Relaxed structures: Pbam Y4C5(010) on I4/mmm HfH2(101)

4 cells of Y4C5(010) on 10 of HfH2(101), with [100] along [11-1]; the film is strained by +1.7% and −2.6% in the plane and +0.4% along its normal. The learned potential PET-MAD placed the film on the substrate, for up to three pairs of terminations. DFT then relaxed up to 6 Å on each side of the interface, with the rest of the substrate held and the rest of the film rigid, and the same atoms of each slab alone.

The interface (40 C, 80 H, 40 Hf and 32 Y atoms), relaxed in r2SCAN+rVV10:
192
Lattice="6.5097 0 0 -0.6225 14.6282 0 0 0 34.56" pbc="T T F"
H 0.99 1.416 6.605
H 4.244 1.416 6.605
H 2.818 4.341 6.605
H 6.073 4.341 6.605
H 1.392 7.267 6.605
H 4.646 7.267 6.605
H -0.035 10.193 6.605
H 3.22 10.193 6.605
H 1.794 13.118 6.605
H 5.048 13.118 6.605
Hf 2.644 2.41 7.416
Hf 5.899 2.41 7.416
Hf 1.218 5.336 7.416
Hf 4.473 5.336 7.416
Hf -0.208 8.262 7.416
Hf 3.046 8.262 7.416
Hf 1.62 11.187 7.416
Hf 4.875 11.187 7.416
Hf 0.194 14.113 7.416
Hf 3.448 14.113 7.416
H 2.425 0.511 8.102
H 5.68 0.511 8.102
H 0.998 3.437 8.102
H 4.253 3.437 8.102
H 2.827 6.362 8.102
H 6.082 6.362 8.102
H 1.4 9.288 8.102
H 4.655 9.288 8.102
H -0.026 12.214 8.102
H 3.229 12.214 8.102
H 2.413 2.556 9.433
H 5.668 2.556 9.433
H 0.987 5.482 9.433
H 4.242 5.482 9.433
H 2.815 8.407 9.433
H 6.07 8.407 9.433
H 1.389 11.333 9.433
H 4.644 11.333 9.433
H -0.038 14.259 9.433
H 3.217 14.259 9.433
Hf 2.211 0.648 10.169
Hf 5.465 0.648 10.169
Hf 0.784 3.574 10.169
Hf 4.039 3.574 10.169
Hf 2.613 6.5 10.169
Hf 5.868 6.5 10.169
Hf 1.186 9.425 10.169
Hf 4.441 9.425 10.169
Hf -0.24 12.351 10.169
Hf 3.015 12.351 10.169
H 0.588 1.664 10.838
H 3.843 1.664 10.838
H 2.416 4.59 10.838
H 5.671 4.59 10.838
H 0.99 7.516 10.838
H 4.245 7.516 10.838
H -0.437 10.441 10.838
H 2.818 10.441 10.838
H 1.392 13.367 10.838
H 4.647 13.367 10.838
H 2.446 6.611 12.149
H 2.025 0.715 12.21
H 5.254 0.74 12.204
H 0.547 3.628 12.195
H 3.832 3.649 12.159
H 5.716 6.643 12.184
H 1.061 9.525 12.238
H 4.309 9.611 12.21
H -0.378 12.46 12.228
H 2.866 12.454 12.229
Hf 2.164 4.655 12.792
Hf 5.468 4.695 12.772
Hf 4.054 7.711 12.817
Hf 0.38 1.733 12.878
Hf 3.589 1.772 12.917
Hf 0.872 7.607 12.941
Hf 4.48 13.475 12.927
Hf 2.66 10.567 12.992
Hf 5.963 10.554 12.954
Hf 1.259 13.462 12.991
H 3.865 5.724 13.22
H 1.983 2.761 13.542
H 5.29 2.784 13.48
H 0.585 5.641 13.563
H 5.763 8.618 13.564
H 4.356 11.56 13.61
H -0.378 14.447 13.584
H 2.485 8.652 13.656
H 1.081 11.546 13.713
H 2.878 14.494 13.667
H 5.345 4.837 14.737
H 0.225 1.789 14.868
H 2.087 4.639 14.867
H 4.012 7.712 14.851
H 3.534 1.995 14.99
H 0.801 7.563 14.983
H -0.444 10.452 14.987
H 4.426 13.573 14.966
Hf 3.611 5.776 15.1
H 2.689 10.535 15.129
H 1.262 13.617 15.084
H 0.57 3.755 15.293
Hf 5.309 3 15.53
Hf 0.452 5.648 15.675
Hf 5.734 8.487 15.715
Hf 4.587 11.553 15.693
Hf -0.453 14.598 15.74
H -0.296 12.63 15.773
Hf 3.369 0.082 15.902
Hf 2.455 8.408 15.956
H 5.15 6.412 16.13
H 1.764 1.169 16.171
H 3.827 4.197 16.245
H 2.187 6.445 16.211
H 5.062 1.157 16.297
H 4.137 9.527 16.302
Hf 2.138 3.189 16.435
H 0.908 9.485 16.442
Hf 1.296 11.463 16.361
H 3.018 12.706 16.397
C 6.274 3.791 17.531
C 5.718 11.265 17.612
C 5.973 7.722 17.699
C 6.479 0.087 17.84
Y 4.41 5.582 18.105
C 2.581 7.683 18.132
C 3.049 0.164 18.185
C 2.255 11.215 18.332
Y 4.644 1.96 18.366
C 2.768 3.701 18.432
Y 4.17 9.444 18.431
Y 4.012 12.945 18.406
C 6.094 3.828 18.917
C 5.852 7.441 18.991
C 5.721 11.182 18.985
C 6.22 0.131 19.123
Y 1.113 5.646 19.274
Y 0.862 9.362 19.253
Y 1.281 2.003 19.386
C 2.776 7.527 19.437
Y 0.781 13.002 19.365
C 3.123 0.2 19.526
C 2.634 11.162 19.648
C 3.106 3.832 19.735
Y 5.447 3.821 21.17
Y 5.298 7.393 21.238
Y 5.129 11.106 21.241
Y 5.596 0.126 21.325
C 0.624 2.017 21.718
C 0.486 5.681 21.673
C 0.296 9.31 21.694
C 0.15 12.986 21.716
Y 1.973 7.565 22.143
Y 1.828 11.189 22.145
Y 2.296 0.234 22.17
Y 2.153 3.904 22.173
C 4.617 0.155 23.569
C 4.461 3.812 23.569
C 4.306 7.469 23.569
C 4.15 11.126 23.569
Y -0.057 2.01 24.028
Y -0.213 5.667 24.028
Y -0.368 9.324 24.028
Y -0.524 12.981 24.028
C 1.627 0.189 24.517
C 1.471 3.846 24.517
C 1.315 7.503 24.517
C 1.16 11.16 24.517
C 4.935 0.194 24.866
C 4.78 3.851 24.866
C 4.624 7.508 24.866
C 4.468 11.165 24.866
Y 3.203 2.003 25.228
Y 3.047 5.66 25.228
Y 2.891 9.317 25.228
Y 2.736 12.974 25.228
C 1.469 0.117 25.844
C 1.314 3.775 25.844
C 1.158 7.432 25.844
C 1.002 11.089 25.844
Y 5.56 0.26 27.136
Y 5.404 3.917 27.136
Y 5.249 7.574 27.136
Y 5.093 11.231 27.136
C 3.853 2.01 27.546
C 3.697 5.668 27.546
C 3.541 9.325 27.546
C 3.386 12.982 27.546
Y 2.465 0.086 28.053
Y 2.31 3.743 28.053
Y 2.154 7.4 28.053
Y 1.998 11.057 28.053

The strained slab of Pbam Y4C5(010) alone (40 C and 32 Y atoms), relaxed in r2SCAN+rVV10:
72
Lattice="6.5097 0 0 -0.6225 14.6282 0 0 0 24" pbc="T T F"
C 6.098 0.615 6.856
C 5.942 4.272 6.856
C 5.787 7.928 6.856
C 5.631 11.587 6.857
Y 4.466 2.238 7.102
Y 4.31 5.896 7.1
Y 4.156 9.552 7.105
Y 3.999 13.21 7.099
C 3.008 0.329 7.744
C 2.853 3.987 7.745
C 2.696 7.642 7.743
C 2.542 11.302 7.745
C 6.278 0.13 8.048
C 6.123 3.787 8.048
C 5.967 7.444 8.049
C 5.813 11.1 8.047
Y 1.239 2.059 8.459
Y 1.084 5.717 8.458
Y 0.929 9.373 8.46
Y 0.772 13.031 8.459
C 3.377 0.284 9.002
C 3.222 3.941 9.003
C 3.066 7.597 9.002
C 2.911 11.255 9.004
Y 5.574 0.106 10.375
Y 5.419 3.763 10.375
Y 5.263 7.42 10.376
Y 5.108 11.077 10.375
C 0.598 2.013 10.805
C 0.442 5.67 10.805
C 0.287 9.327 10.806
C 0.131 12.984 10.805
Y 2.267 0.234 11.363
Y 2.112 3.891 11.364
Y 1.956 7.548 11.363
Y 1.801 11.205 11.364
C 4.586 0.138 12.726
C 4.431 3.796 12.726
C 4.275 7.452 12.726
C 4.119 11.11 12.726
Y 6.422 1.993 13.185
Y 6.266 5.65 13.185
Y 6.111 9.307 13.185
Y 5.955 12.964 13.185
C 1.596 0.173 13.673
C 1.44 3.83 13.673
C 1.285 7.487 13.673
C 1.129 11.144 13.673
C 4.905 0.178 14.023
C 4.749 3.835 14.023
C 4.593 7.492 14.023
C 4.438 11.149 14.023
Y 3.172 1.986 14.385
Y 3.016 5.643 14.385
Y 2.861 9.3 14.385
Y 2.705 12.957 14.385
C 1.439 0.101 15.001
C 1.283 3.758 15.001
C 1.128 7.415 15.001
C 0.972 11.072 15.001
Y 5.529 0.243 16.293
Y 5.374 3.9 16.293
Y 5.218 7.557 16.293
Y 5.062 11.214 16.293
C 3.822 1.994 16.703
C 3.666 5.651 16.703
C 3.511 9.308 16.703
C 3.355 12.965 16.703
Y 2.435 0.069 17.21
Y 2.279 3.726 17.21
Y 2.123 7.383 17.21
Y 1.968 11.04 17.21

The interface (40 C, 80 H, 40 Hf and 32 Y atoms), relaxed in r2SCAN+rVV10:
192
Lattice="6.5097 0 0 -0.6225 14.6282 0 0 0 35.84" pbc="T T F"
H 0.99 1.416 6.929
H 4.244 1.416 6.929
H 2.818 4.341 6.929
H 6.073 4.341 6.929
H 1.392 7.267 6.929
H 4.646 7.267 6.929
H -0.035 10.193 6.929
H 3.22 10.193 6.929
H 1.794 13.118 6.929
H 5.048 13.118 6.929
Hf 2.644 2.41 7.74
Hf 5.899 2.41 7.74
Hf 1.218 5.336 7.74
Hf 4.473 5.336 7.74
Hf -0.208 8.262 7.74
Hf 3.046 8.262 7.74
Hf 1.62 11.187 7.74
Hf 4.875 11.187 7.74
Hf 0.194 14.113 7.74
Hf 3.448 14.113 7.74
H 2.425 0.511 8.426
H 5.68 0.511 8.426
H 0.998 3.437 8.426
H 4.253 3.437 8.426
H 2.827 6.362 8.426
H 6.082 6.362 8.426
H 1.4 9.288 8.426
H 4.655 9.288 8.426
H -0.026 12.214 8.426
H 3.229 12.214 8.426
H 2.413 2.556 9.757
H 5.668 2.556 9.757
H 0.987 5.482 9.757
H 4.242 5.482 9.757
H 2.815 8.407 9.757
H 6.07 8.407 9.757
H 1.389 11.333 9.757
H 4.644 11.333 9.757
H -0.038 14.259 9.757
H 3.217 14.259 9.757
Hf 2.211 0.648 10.493
Hf 5.465 0.648 10.493
Hf 0.784 3.574 10.493
Hf 4.039 3.574 10.493
Hf 2.613 6.5 10.493
Hf 5.868 6.5 10.493
Hf 1.186 9.425 10.493
Hf 4.441 9.425 10.493
Hf -0.24 12.351 10.493
Hf 3.015 12.351 10.493
H 0.588 1.664 11.162
H 3.843 1.664 11.162
H 2.416 4.59 11.162
H 5.671 4.59 11.162
H 0.99 7.516 11.162
H 4.245 7.516 11.162
H -0.437 10.441 11.162
H 2.818 10.441 11.162
H 1.392 13.367 11.162
H 4.647 13.367 11.162
H 5.268 0.79 12.546
H 2.025 0.854 12.549
H 0.577 3.715 12.546
H 2.368 6.603 12.537
H 5.624 6.589 12.508
H 0.943 9.539 12.481
H 4.177 9.481 12.509
H -0.446 12.497 12.469
H 2.814 12.495 12.509
H 3.811 3.663 12.558
Hf 2.578 10.56 13.113
Hf 5.783 10.556 13.086
Hf 1.199 13.575 13.144
Hf 0.361 1.83 13.244
Hf 5.4 4.697 13.24
Hf 0.707 7.645 13.16
Hf 4.448 13.492 13.244
Hf 3.644 1.779 13.341
Hf 2.21 4.721 13.263
Hf 3.995 7.573 13.251
H 0.965 11.604 13.585
H 0.574 5.72 13.848
H 2.357 8.635 13.848
H 5.607 8.656 13.854
H 4.171 11.56 13.852
H 2.822 14.494 13.903
H -0.409 14.551 13.876
H 2.029 2.8 14.031
H 5.283 2.807 14.027
H 3.805 5.694 13.956
H 5.578 10.62 15.104
H 2.362 10.731 15.104
H 0.545 7.821 15.157
H 1.059 13.66 15.214
H 0.331 1.828 15.297
H 5.223 4.735 15.28
H 3.753 7.696 15.314
H 4.107 13.523 15.331
H 3.617 1.79 15.424
H 2.061 4.875 15.368
Hf 0.632 11.744 15.461
Hf 0.228 5.897 15.797
Hf 2.177 8.909 15.85
Hf 5.394 8.777 15.9
Hf 4.01 11.563 15.869
Hf 5.79 14.467 15.855
Hf 2.08 2.869 16.148
Hf 5.272 2.859 16.133
H 0.573 9.937 16.533
H 1.687 0.839 16.558
H 0.398 3.979 16.557
H 1.739 7.102 16.591
H 3.831 9.737 16.621
H 2.229 12.211 16.649
H 5.716 12.52 16.602
Hf 3.374 6.037 16.705
Hf 2.606 14.161 16.66
H 3.676 3.952 16.826
H 5.287 6.952 16.754
H 5.01 0.828 16.977
Y 0.779 11.668 18.445
Y 1.015 0.888 18.628
Y 0.928 4.452 18.62
Y 0.946 7.975 18.55
C 2.734 6.234 18.801
C 2.221 13.809 18.782
C 2.453 2.707 18.931
C 2.336 9.941 18.887
Y 4.094 8.301 19.264
Y 3.915 11.98 19.345
Y 4.305 1.043 19.356
Y 4.206 4.419 19.379
C -0.219 11.82 20.728
C -0.026 8.12 20.785
C 0.005 0.867 20.854
C -0.083 4.533 20.851
Y 1.747 9.999 21.23
Y 1.569 13.659 21.228
Y 2.002 2.694 21.309
Y 1.956 6.334 21.299
C 3.471 8.211 21.606
C 3.278 11.864 21.628
C 3.679 0.899 21.658
C 3.57 4.504 21.671
C -0.001 11.865 22.044
C 0.459 0.872 22.097
C 0.337 4.549 22.108
C 0.181 8.178 22.095
Y 5.271 2.694 22.54
Y 5.158 6.343 22.515
Y 5.01 10.005 22.503
Y 4.812 13.656 22.53
C 3.163 8.168 22.903
C 2.974 11.817 22.927
C 3.531 0.834 22.981
C 3.377 4.501 22.991
Y 1.179 0.922 24.361
Y 1.024 4.579 24.361
Y 0.868 8.236 24.361
Y 0.712 11.893 24.361
C 6.03 2.703 24.892
C 5.874 6.36 24.892
C 5.719 10.017 24.892
C 5.563 13.674 24.892
Y 4.487 0.809 25.338
Y 4.331 4.466 25.338
Y 4.176 8.124 25.338
Y 4.02 11.781 25.338
C 2.233 0.943 26.779
C 2.078 4.6 26.779
C 1.922 8.257 26.779
C 1.766 11.914 26.779
Y 0.145 2.73 27.294
Y -0.011 6.387 27.294
Y -0.167 10.044 27.294
Y -0.322 13.701 27.294
C 5.067 0.87 27.644
C 4.911 4.527 27.644
C 4.756 8.184 27.644
C 4.6 11.841 27.644
C 1.883 0.899 28.055
C 1.727 4.556 28.055
C 1.571 8.213 28.055
C 1.416 11.87 28.055
Y 3.395 2.747 28.542
Y 3.24 6.404 28.542
Y 3.084 10.061 28.542
Y 2.928 13.718 28.542
C 5.078 1.008 28.933
C 4.922 4.666 28.933
C 4.767 8.323 28.933
C 4.611 11.98 28.933

The strained slab of Pbam Y4C5(010) alone (40 C and 32 Y atoms), relaxed in r2SCAN+rVV10:
72
Lattice="6.5097 0 0 -0.6225 14.6282 0 0 0 24" pbc="T T F"
Y 1.686 0.925 6.772
Y 1.53 4.582 6.772
Y 1.374 8.239 6.772
Y 1.218 11.896 6.772
C 3.06 2.82 7.249
C 2.904 6.476 7.249
C 2.749 10.133 7.249
C 2.594 13.79 7.249
Y 4.747 1.045 7.687
Y 4.591 4.703 7.686
Y 4.435 8.359 7.686
Y 4.28 12.016 7.686
C 0.704 0.946 8.999
C 0.548 4.604 9
C 0.392 8.261 9
C 0.237 11.918 9
Y 2.392 2.808 9.579
Y 2.236 6.465 9.579
Y 2.081 10.122 9.579
Y 1.925 13.779 9.579
C 4.142 0.996 9.984
C 3.986 4.653 9.983
C 3.831 8.31 9.983
C 3.675 11.967 9.983
C 0.801 0.998 10.334
C 0.646 4.655 10.335
C 0.49 8.312 10.335
C 0.334 11.969 10.335
Y 5.667 2.81 10.792
Y 5.511 6.467 10.792
Y 5.356 10.124 10.792
Y 5.2 13.781 10.792
C 3.692 0.98 11.233
C 3.538 4.637 11.233
C 3.382 8.294 11.233
C 3.227 11.951 11.233
Y 1.474 1.045 12.635
Y 1.319 4.702 12.635
Y 1.163 8.36 12.635
Y 1.007 12.017 12.635
C 6.325 2.827 13.166
C 6.169 6.484 13.166
C 6.014 10.141 13.166
C 5.858 13.798 13.166
Y 4.782 0.933 13.612
Y 4.626 4.59 13.612
Y 4.471 8.247 13.612
Y 4.315 11.904 13.612
C 2.528 1.066 15.053
C 2.373 4.723 15.053
C 2.217 8.38 15.053
C 2.061 12.037 15.053
Y 0.44 2.854 15.568
Y 0.284 6.511 15.568
Y 0.128 10.168 15.568
Y -0.027 13.825 15.568
C 5.362 0.993 15.918
C 5.206 4.65 15.918
C 5.051 8.307 15.918
C 4.895 11.964 15.918
C 2.177 1.023 16.328
C 2.022 4.68 16.328
C 1.866 8.337 16.328
C 1.71 11.994 16.328
Y 3.69 2.87 16.815
Y 3.534 6.528 16.815
Y 3.379 10.185 16.815
Y 3.223 13.842 16.815
C 5.373 1.132 17.207
C 5.217 4.789 17.207
C 5.061 8.446 17.207
C 4.906 12.103 17.207
